Relaxed structures from a DFT study of the reaction AsCl3(g) → AsCl2* + Cl* (dissociative adsorption) at the two atoms of one dimer (bare Si and bare Si) on otherwise Cl-covered Si(001)-2×1

They can include metastable forms and reference structures, such as a clean host or a free molecule. Learned potentials proposed many of the starting structures, and made any amorphous part.

A slab (AsCl17H32Si112), relaxed in r2SCAN+rVV10 with the first 64 atoms held:
162
Lattice="15.3748 0 0 0 15.3748 0 0 0 27.5" pbc="T T F"
H 1.922 0.789 6
H 5.766 0.789 6
H 9.609 0.789 6
H 13.453 0.789 6
H 1.922 3.055 6
H 5.766 3.055 6
H 9.609 3.055 6
H 13.453 3.055 6
H 1.922 4.633 6
H 5.766 4.633 6
H 9.609 4.633 6
H 13.453 4.633 6
H 1.922 6.899 6
H 5.766 6.899 6
H 9.609 6.899 6
H 13.453 6.899 6
H 1.922 8.476 6
H 5.766 8.476 6
H 9.609 8.476 6
H 13.453 8.476 6
H 1.922 10.742 6
H 5.766 10.742 6
H 9.609 10.742 6
H 13.453 10.742 6
H 1.922 12.32 6
H 5.766 12.32 6
H 9.609 12.32 6
H 13.453 12.32 6
H 1.922 14.586 6
H 5.766 14.586 6
H 9.609 14.586 6
H 13.453 14.586 6
Si 1.922 1.922 6.968
Si 5.766 1.922 6.968
Si 9.609 1.922 6.968
Si 13.453 1.922 6.968
Si 1.922 5.766 6.968
Si 5.766 5.766 6.968
Si 9.609 5.766 6.968
Si 13.453 5.766 6.968
Si 1.922 9.609 6.968
Si 5.766 9.609 6.968
Si 9.609 9.609 6.968
Si 13.453 9.609 6.968
Si 1.922 13.453 6.968
Si 5.766 13.453 6.968
Si 9.609 13.453 6.968
Si 13.453 13.453 6.968
Si 0 1.922 8.327
Si 3.844 1.922 8.327
Si 7.687 1.922 8.327
Si 11.531 1.922 8.327
Si 0 5.766 8.327
Si 3.844 5.766 8.327
Si 7.687 5.766 8.327
Si 11.531 5.766 8.327
Si 0 9.609 8.327
Si 3.844 9.609 8.327
Si 7.687 9.609 8.327
Si 11.531 9.609 8.327
Si 0 13.453 8.327
Si 3.844 13.453 8.327
Si 7.687 13.453 8.327
Si 11.531 13.453 8.327
Si 3.873 0 9.68
Si 7.655 0.002 9.68
Si 11.562 0 9.683
Si 15.343 0 9.683
Si 3.875 3.842 9.679
Si 7.657 3.841 9.675
Si 11.566 3.844 9.682
Si 15.344 3.844 9.683
Si 3.868 7.689 9.685
Si 7.663 7.69 9.684
Si 11.567 7.69 9.688
Si 15.341 7.69 9.69
Si 3.867 11.528 9.689
Si 7.662 11.532 9.682
Si 11.566 11.528 9.692
Si 15.339 11.528 9.691
Si 9.609 3.845 10.95
Si 9.607 0.009 10.957
Si 1.924 3.837 10.957
Si 1.917 7.689 10.975
Si 9.616 7.707 10.968
Si 1.912 11.517 10.977
Si 9.611 11.535 10.969
Si 1.923 15.368 10.96
Si 5.763 0.003 11.11
Si 5.769 3.834 11.105
Si 13.455 3.849 11.122
Si 5.766 7.685 11.106
Si 13.453 7.702 11.137
Si 5.769 11.535 11.108
Si 13.454 11.514 11.143
Si 13.453 15.37 11.119
Si 1.927 1.915 12.279
Si 9.608 1.931 12.279
Si 1.928 5.755 12.281
Si 9.609 5.768 12.261
Si 1.9 9.601 12.32
Si 9.63 9.623 12.31
Si 1.92 13.449 12.285
Si 9.602 13.466 12.278
Si 5.764 1.92 12.51
Si 13.455 1.922 12.511
Si 5.772 5.754 12.489
Si 13.458 5.775 12.523
Si 5.775 9.61 12.493
Si 13.452 13.449 12.521
Si 5.762 13.459 12.503
Si 13.452 9.603 12.58
Si 3.771 5.745 13.745
Si 7.782 5.756 13.736
Si 11.424 5.782 13.748
Si 3.772 9.616 13.744
Si 0.098 1.911 13.755
Si 3.752 1.918 13.765
Si 7.778 1.918 13.759
Si 11.439 1.93 13.759
Si 0.107 5.758 13.772
Si 7.778 9.604 13.755
Si 11.428 9.624 13.844
Si 0.096 13.445 13.771
Si 3.755 13.455 13.758
Si 7.769 13.461 13.756
Si 11.427 13.465 13.758
Si 0.094 9.582 13.861
Si 3.212 7.681 14.942
Si 8.398 0 14.978
Si 10.818 0.016 14.975
Si 0.713 3.826 14.974
Si 3.134 3.84 14.979
Si 8.392 3.842 14.962
Si 10.808 3.86 14.953
Si 0.811 7.633 15.017
Si 8.357 7.668 14.975
Si 10.775 7.676 15.001
Si 0.745 11.541 15.003
Si 3.16 11.529 14.972
Si 8.358 11.533 14.966
Si 10.767 11.584 15.008
Si 0.715 15.37 14.978
Si 3.134 15.371 14.978
Cl 13.229 9.241 16.602
Cl 7.508 7.617 16.847
Cl 0.009 0.011 16.912
Cl 7.697 0.002 16.913
Cl 11.533 0.104 16.904
Cl 3.833 3.848 16.915
Cl 7.7 3.849 16.902
Cl 15.352 3.774 16.898
Cl 11.49 3.943 16.908
Cl 3.952 7.693 16.862
Cl 3.872 11.529 16.903
Cl 7.628 11.517 16.89
Cl 3.838 15.372 16.912
Cl 0.442 7.365 17.03
Cl 0.135 11.642 16.969
Cl 11.296 11.88 16.973
As 11.913 7.556 17.156
Cl 10.468 8.629 18.387
